Relaxed surfaces of In4AsTe3 (I4/mmm)

Miller indices refer to the conventional cell with roughly a = 6.0 Å, c = 12.0 Å. A slab's termination, or an adsorbate's site, needn't be the most stable one. Unless it was free, the lattice is the bulk crystal's, which may come from another functional.

A (101) slab (3 As, 12 In and 9 Te atoms), relaxed in r2SCAN+rVV10 with the first 8 atoms held:
24
Lattice="6.042 0 0 -3.021 6.7964 0 0 0 29.2238" pbc="T T F"
Te 0 2.768 12.582
In 3.021 2.768 12.582
Te 3.021 5.495 13.935
In 0 5.696 14.035
In 0 1.425 15.288
As 3.021 1.425 15.288
In 3.021 3.95 16.542
Te 0 4.152 16.642
Te 0 5.465 7.106
In 3.021 5.312 7.559
Te 0 1.453 8.367
In 3.021 1.409 8.545
In 0 4.095 9.759
As 3.021 4.06 10.038
In 3.021 6.7 11.041
Te 3.021 0.027 11.226
Te 0 0.136 17.946
In 3.021 0.148 17.938
Te 3.021 2.846 19.339
In 0 3.015 19.683
As 0 5.662 20.413
In 3.021 5.771 20.689
In 3.021 1.179 21.896
Te 0 1.577 22.275
